Relaxed structures from a DFT study of an O vacancy near the interface of amorphous HfO2 on amorphous In3GaZn2O8

They can include metastable forms and reference structures, such as a clean host or a free molecule. Learned potentials proposed many of the starting structures, and made any amorphous part.

A periodic cell (Ga10Hf40In30O159Zn20, charge +2), relaxed in HSE06:
259
Lattice="11 0 0 0 11 0 0 0 26.6804" pbc="T T T"
O 4.348 5.771 0.33
In 1.71 9.264 0.31
O 5.096 0.001 0.488
O 3.466 8.291 0.714
Ga 0.808 4.119 0.758
O 10.471 5.422 0.893
In 9.589 1.88 0.986
Zn 5.106 1.876 1.097
O 0.385 7.808 1.142
O 7.02 5.317 1.442
Zn 6.886 7.4 1.465
O 7.399 9.732 1.52
O 8.834 7.387 1.574
In 9.581 9.426 1.823
O 0.583 2.633 1.913
O 0.678 10.237 1.911
In 1.866 0.974 1.959
O 1.922 5.1 1.964
In 4.847 9.529 1.972
In 3.655 6.531 2.112
O 3.561 2.162 2.401
In 8.891 5.296 2.357
Ga 0.732 6.495 2.427
Zn 7.214 0.419 2.453
O 9.231 0.442 2.495
O 6.431 2.291 2.54
Zn 5.944 4.141 2.484
O 9.157 3.233 2.767
O 5.359 7.636 2.776
O 3.097 10.427 2.896
Zn 3.019 3.823 3.255
O 2.122 7.393 3.269
O 4.592 5.045 3.449
O 5.724 10.701 3.591
O 10.484 5.988 3.658
In 1.52 9.279 3.708
Zn 4.185 0.869 3.837
O 10.237 9.112 3.896
Zn 7.777 2.48 3.993
In -0.001 3.365 4.001
O 7.885 5.627 4.245
O 0.654 1.283 4.293
In 9.923 0.133 4.532
O 1.848 3.989 4.744
In 5.742 6.585 4.675
In 9.213 7.398 4.678
O 7.978 0.677 4.93
O 7.256 8.098 4.866
In 6.599 9.924 5.349
O 3.44 1.31 5.503
O 9.785 3.66 5.632
O 7.059 3.097 5.699
O 3.809 6.892 5.68
O 1.832 9.296 5.754
Ga 8.078 4.661 5.862
In 1.505 1.109 6.248
In 2.596 5.239 6.216
O 4.716 9.69 6.346
O 6.31 5.513 6.354
O 10.632 0.013 6.524
Ga 3.329 8.45 6.521
O 9.883 7.899 6.559
Ga 4.228 0.392 6.899
In 7.607 1.413 6.949
Zn 5.495 3.58 6.868
Zn 0.292 9.149 6.966
O 7.434 10.349 7.211
O 5.548 1.546 7.388
O 3.825 4.233 7.492
O 8.809 5.283 7.465
O 1.009 5.48 7.472
In 10.567 3.942 7.653
O 2.716 0.269 7.915
O 0.832 2.22 7.92
Ga 9.152 7.013 7.949
O 9.066 2.283 8.072
Zn 6.368 6.032 8.171
O 2.823 8.074 8.261
In 10.289 0.547 8.559
O 6.332 4.055 8.805
O 7.542 7.528 8.753
O 0.467 9.736 8.855
Zn 1.471 6.685 8.957
In 7.027 9.637 9.089
Zn 2.144 1.874 9.327
O 10.421 6.991 9.293
Zn 5.413 1.272 9.391
In 4.309 4.419 9.533
In 2.598 9.756 9.513
O 4.989 10.338 9.594
O 7.277 1.204 9.717
In 8.015 3.325 9.732
O 9.034 10.003 9.739
O 10.039 4.208 9.785
O 5.283 6.381 9.832
O 3.981 2.405 9.87
O 2.665 5.626 10.232
Ga 10.506 8.772 10.252
O 10.425 1.153 10.513
O 2.323 0.397 10.749
O 1.343 8.028 10.71
Ga 9.812 5.872 10.774
In 7.025 7.029 10.97
In 3.791 7.168 11.071
In 8.514 0.541 11.235
O 1.659 2.904 11.197
O 8.02 5.238 11.167
O 6.642 9.039 11.17
O 9.177 7.629 11.331
In 10.613 2.991 11.53
Ga 5.155 10.087 11.538
O 3.57 9.098 11.623
O 8.523 2.662 11.74
Zn 0.752 0.368 11.835
In 3.567 1.857 11.901
O 4.077 4.015 12.042
In 2.057 4.73 12.063
O 10.805 9.675 12.089
O 5.427 0.832 12.236
O 10.899 5.19 12.161
O 5.422 6.706 12.549
In 1.357 8.36 12.772
Zn 8.101 4.167 12.88
O 8.07 10.677 13.024
O 2.623 6.563 13.111
In 9.136 8.776 13.075
O 10.859 1.522 13.163
Ga 5.089 4.991 13.167
O 2.652 0.98 13.585
O 5.228 9.825 13.73
O 6.456 3.987 13.784
O 10.745 7.47 13.826
O 1.313 3.961 13.979
Zn 5.897 8.02 13.975
O 7.753 7.747 14.121
Hf 6.381 0.397 14.186
Hf 0.006 5.571 14.327
O 9.229 4.594 14.393
Zn 3.381 10.328 14.361
Zn 9.819 0.743 14.691
Hf 1.238 2.038 14.663
O 2.258 8.715 14.694
O 4.364 5.19 14.892
O 5.22 1.891 15.12
Hf 3.215 6.86 15.073
O 8.104 0.463 15.378
O 0.508 10.96 15.425
Zn 8.31 6.691 15.56
O 10.494 2.46 15.668
O 4.856 7.904 15.694
Hf 5.84 3.85 15.757
O 1.593 6.016 15.826
O 2.476 2.344 16.248
O 10.056 5.938 16.208
O 5.92 10.77 16.21
O 3.135 10.665 16.327
O 7.514 2.805 16.39
Hf 9.281 3.857 16.398
O 6.953 5.438 16.37
Hf 1.35 9.767 16.728
Hf 4.342 1.187 16.868
O 7.666 7.925 17.059
Hf 5.853 8.938 17.158
Hf 7.774 0.902 17.296
O 4.673 3.376 17.338
O 10.764 8.281 17.346
O 0.13 4.144 17.622
Hf 0.625 6.395 17.599
O 9.469 10.693 17.692
Hf 2 3.289 17.921
O 2.289 7.902 17.894
O 9.243 2.086 18.246
O 8.672 4.687 18.193
O 5.951 1.292 18.346
Hf 7.103 6.018 18.333
Hf 9.048 8.809 18.347
O 5.375 7.43 18.462
O 4.548 9.938 18.495
O 7.234 10.018 18.53
O 1.246 10.768 18.477
O 3.337 1.876 18.695
O 2.169 5.127 18.772
Hf 10.462 0.592 19.238
O 0.864 2.169 19.165
O 5.945 4.855 19.305
Hf 5.211 3.039 19.439
Hf 9.995 3.655 19.421
Hf 3.739 8.204 19.353
O 10.823 6.12 19.51
O 8.341 7.205 19.509
O 10.099 9.444 20.004
Hf 5.902 10.761 20.023
Hf 2.46 0.69 20.117
O 6.798 2.528 20.515
O 4.474 1.056 20.736
O 9.777 1.976 20.713
O 8.726 4.599 20.695
Hf 1.484 5.636 20.683
O 3.379 6.708 20.678
O 2.53 9.605 20.659
O 5.028 9.136 20.931
O 0.577 0.263 21.061
O 4.205 3.755 21.111
O 0.409 4.008 21.057
Hf 9.31 6.441 21.146
O 7.322 10.693 21.383
Hf 0.547 9.26 21.468
O 2.244 1.96 21.731
O 0.202 7.116 21.755
Hf 7.489 3.568 21.997
Hf 0.242 2.155 22.142
O 8.088 7.694 22.14
Hf 4.345 5.54 22.219
O 6.378 5.276 22.366
Hf 4.116 2.201 22.649
O 2.198 5.622 22.587
Hf 3.852 9.162 22.615
Hf 8.094 9.608 22.758
O 1.909 8.666 22.943
O 10.134 9.472 22.902
O 8.861 5.41 23.043
O 4.113 0.078 23.109
O 6.174 2.432 23.22
O 4.708 7.385 23.227
O 8.896 2.673 23.272
O 4.048 4.12 23.623
O 0.524 0.714 23.763
O 0.421 3.298 23.831
Hf 7.262 6.626 23.805
Hf 1.377 6.903 23.884
O 7.136 8.69 24.285
O 8.566 10.982 24.289
O 3.188 1.901 24.554
Hf 9.708 4.274 24.565
Hf 7.491 1.78 24.681
O 3.798 9.234 24.841
Hf 10.435 10.312 24.827
O 6.094 0.277 24.907
O 10.927 5.972 24.9
O 5.762 5.866 25
O 2.809 6.353 25.086
Hf 4.096 0.167 25.253
Hf 1.149 1.953 25.285
O 0.532 8.563 25.298
O 8.002 3.595 25.45
O 8.425 6.301 25.449
Hf 3.844 4.35 25.611
Hf 4.508 7.433 25.621
O 10.562 3.161 26.204
O 9.216 9.207 26.245
Hf 7.197 9.995 26.152
O 10.834 0.632 26.265
O 2.139 3.562 26.28
Zn 6.722 4.727 26.326
O 5.266 3.179 26.365
Hf 10.008 7.163 26.387
O 2.371 0.326 26.499
O 7.912 1.045 26.624
O 6.029 8.333 26.628

A periodic cell (Ga10Hf40In30O159Zn20), relaxed in HSE06:
259
Lattice="11 0 0 0 11 0 0 0 26.6804" pbc="T T T"
O 4.326 5.734 0.3
In 1.711 9.292 0.336
O 5.029 10.98 0.462
Ga 0.805 4.099 0.737
O 3.465 8.273 0.686
O 10.462 5.401 0.847
In 9.577 1.867 0.979
Zn 5.019 1.853 1.078
O 0.393 7.79 1.128
O 6.982 5.308 1.418
Zn 6.886 7.415 1.46
O 8.837 7.362 1.54
O 7.403 9.703 1.481
In 9.596 9.398 1.83
O 0.507 2.659 1.904
O 0.685 10.226 1.931
O 1.919 5.072 1.954
In 4.802 9.528 1.982
In 3.663 6.501 2.089
In 1.717 1.005 2.329
In 8.861 5.288 2.312
Zn 7.218 0.387 2.425
O 3.49 2.159 2.392
Ga 0.737 6.475 2.41
O 9.229 0.417 2.487
Zn 5.936 4.11 2.476
O 6.333 2.234 2.555
O 9.074 3.227 2.738
O 5.354 7.627 2.75
O 3.09 10.412 2.974
Zn 3.002 3.822 3.297
O 2.135 7.345 3.267
O 4.581 5.03 3.443
O 10.503 5.882 3.635
O 5.751 10.661 3.577
Zn 4.289 0.917 3.782
In 1.548 9.213 3.8
O 10.255 9.064 3.901
Zn 7.737 2.441 3.977
In 10.924 3.51 3.989
O 7.879 5.62 4.224
O 0.637 1.356 4.252
In 9.94 0.109 4.539
In 5.739 6.569 4.664
In 9.214 7.369 4.692
O 1.832 3.916 4.816
O 7.989 0.664 4.938
O 7.244 8.065 4.897
O 3.472 1.382 5.421
In 6.625 9.908 5.365
O 7.032 3.082 5.683
O 9.747 3.687 5.665
O 3.85 6.86 5.75
Ga 8.043 4.658 5.853
O 1.868 9.134 5.855
In 1.519 1.373 6.207
In 2.597 5.226 6.241
O 6.285 5.476 6.35
O 4.725 9.71 6.374
O 10.723 0.091 6.521
O 9.855 7.958 6.57
Ga 3.405 8.41 6.602
Ga 4.227 0.441 6.806
In 7.61 1.419 6.939
Zn 5.469 3.571 6.857
Zn 0.282 9.196 6.958
O 7.453 10.354 7.238
O 5.549 1.544 7.405
O 0.965 5.539 7.434
O 3.792 4.18 7.524
O 8.756 5.339 7.465
In 10.511 4.002 7.669
O 2.713 0.43 7.832
O 0.823 2.332 7.949
Ga 9.097 7.079 7.946
O 9.041 2.296 8.107
Zn 6.423 6.017 8.159
O 2.983 8.098 8.433
In 10.313 0.576 8.553
O 6.342 4.042 8.813
O 7.504 7.571 8.775
O 0.519 9.747 8.871
Zn 1.327 6.622 8.981
In 7.041 9.692 9.127
O 10.35 7.017 9.302
Zn 5.385 1.239 9.385
Zn 2.123 2.039 9.368
In 2.618 9.992 9.367
In 4.349 4.41 9.555
O 7.247 1.116 9.742
O 4.866 10.322 9.65
In 8.008 3.316 9.755
O 10.025 4.241 9.804
O 5.298 6.376 9.794
O 9.085 10.004 9.756
O 4 2.409 9.908
O 2.661 5.595 10.155
Ga 10.533 8.773 10.268
O 10.445 1.185 10.512
In 3.651 7.414 10.458
O 1.314 7.88 10.706
O 2.325 0.462 10.759
Ga 9.773 5.898 10.804
In 6.977 7.056 11.012
In 8.545 0.539 11.242
O 1.668 2.959 11.202
O 7.992 5.253 11.182
O 6.605 9.085 11.16
O 9.149 7.646 11.37
In 10.624 3.025 11.55
Ga 5.084 10.06 11.599
O 8.524 2.665 11.745
O 3.513 9.017 11.733
Zn 0.758 0.37 11.834
In 3.583 1.889 11.934
In 2.094 4.804 12.031
O 4.088 4.035 12.059
O 10.885 9.649 12.076
O 10.904 5.211 12.161
O 5.415 0.821 12.266
O 5.481 6.726 12.575
In 1.468 8.339 12.751
Zn 8.118 4.191 12.887
O 8.12 10.687 13.04
In 9.205 8.784 13.108
O 10.858 1.519 13.157
Ga 5.11 5.043 13.152
O 2.409 6.47 13.319
O 2.655 0.967 13.592
O 5.229 9.816 13.74
O 6.462 3.99 13.767
O 10.79 7.513 13.856
O 1.314 3.924 13.954
Zn 5.904 7.998 13.982
Hf 6.399 0.381 14.181
O 7.782 7.859 14.203
Hf 0.1 5.607 14.312
O 9.284 4.625 14.374
Zn 3.392 10.317 14.378
Zn 9.822 0.729 14.674
Hf 1.241 2.041 14.652
O 2.273 8.706 14.777
O 4.401 5.205 14.903
O 5.253 1.889 15.108
Hf 3.211 6.836 15.155
O 8.116 0.454 15.386
O 0.503 10.938 15.414
Zn 8.362 6.698 15.539
O 10.495 2.441 15.671
Hf 5.871 3.853 15.732
O 4.882 7.902 15.713
O 1.635 5.912 15.905
O 2.491 2.354 16.231
O 10.1 5.948 16.198
O 5.927 10.761 16.203
O 7.006 5.431 16.345
O 3.141 10.691 16.333
O 7.548 2.807 16.378
Hf 9.309 3.874 16.364
Hf 1.368 9.749 16.692
Hf 4.366 1.195 16.852
O 7.692 7.902 17.076
Hf 5.884 8.928 17.147
Hf 7.8 0.902 17.294
O 4.702 3.369 17.319
O 10.789 8.272 17.355
O 0.136 4.126 17.624
Hf 0.634 6.382 17.611
O 9.493 10.676 17.682
Hf 2.01 3.281 17.907
O 2.327 7.868 17.859
O 8.701 4.675 18.175
O 5.971 1.284 18.332
O 9.251 2.058 18.262
Hf 7.14 6.009 18.314
Hf 9.069 8.798 18.346
O 5.404 7.418 18.456
O 4.573 9.923 18.482
O 7.261 10.016 18.524
O 1.268 10.746 18.467
O 3.355 1.874 18.679
O 2.187 5.103 18.78
O 0.88 2.149 19.148
Hf 10.487 0.567 19.231
O 5.967 4.848 19.275
Hf 3.763 8.188 19.333
Hf 5.234 3.034 19.421
Hf 10.009 3.625 19.412
O 10.844 6.108 19.515
O 8.371 7.185 19.506
O 10.115 9.432 20.002
Hf 5.923 10.749 20.009
Hf 2.482 0.671 20.095
O 6.817 2.521 20.498
O 2.554 9.58 20.631
O 4.495 1.041 20.711
O 9.802 1.947 20.711
O 8.736 4.574 20.671
Hf 1.502 5.61 20.682
O 3.395 6.699 20.659
O 5.059 9.119 20.908
O 0.609 0.237 21.049
O 0.417 3.989 21.046
O 4.217 3.741 21.081
Hf 9.331 6.408 21.146
O 7.342 10.678 21.369
Hf 0.575 9.239 21.456
O 2.264 1.944 21.708
O 0.22 7.093 21.755
Hf 7.516 3.545 21.993
Hf 0.266 2.129 22.146
O 8.113 7.669 22.122
Hf 4.368 5.524 22.195
O 6.398 5.244 22.343
Hf 4.136 2.187 22.629
O 2.221 5.606 22.57
Hf 3.883 9.128 22.596
Hf 8.124 9.587 22.737
O 1.937 8.645 22.922
O 10.162 9.447 22.882
O 8.87 5.372 23.02
O 4.112 0.057 23.068
O 6.193 2.403 23.197
O 4.764 7.348 23.176
O 8.921 2.64 23.258
O 4.073 4.104 23.59
O 0.53 0.694 23.746
O 0.449 3.273 23.814
Hf 7.267 6.604 23.789
Hf 1.383 6.889 23.873
O 7.158 8.671 24.248
O 8.592 10.957 24.263
O 3.233 1.91 24.531
Hf 9.736 4.233 24.552
Hf 7.506 1.744 24.67
O 3.869 9.184 24.775
Hf 10.459 10.277 24.821
O 6.115 0.243 24.883
O 10.938 5.939 24.87
O 5.773 5.838 24.983
O 2.826 6.323 25.042
Hf 4.093 0.13 25.208
Hf 1.173 1.886 25.303
O 0.54 8.517 25.278
O 8.004 3.576 25.418
O 8.438 6.296 25.415
Hf 3.838 4.308 25.58
Hf 4.517 7.399 25.616
Hf 7.215 9.957 26.122
O 10.567 3.122 26.169
O 9.223 9.175 26.208
O 2.315 0.219 26.271
O 10.802 0.601 26.253
O 5.263 3.154 26.347
O 2.135 3.534 26.259
Zn 6.715 4.688 26.311
Hf 10.022 7.144 26.358
O 7.905 1.021 26.602
O 6.053 8.296 26.575
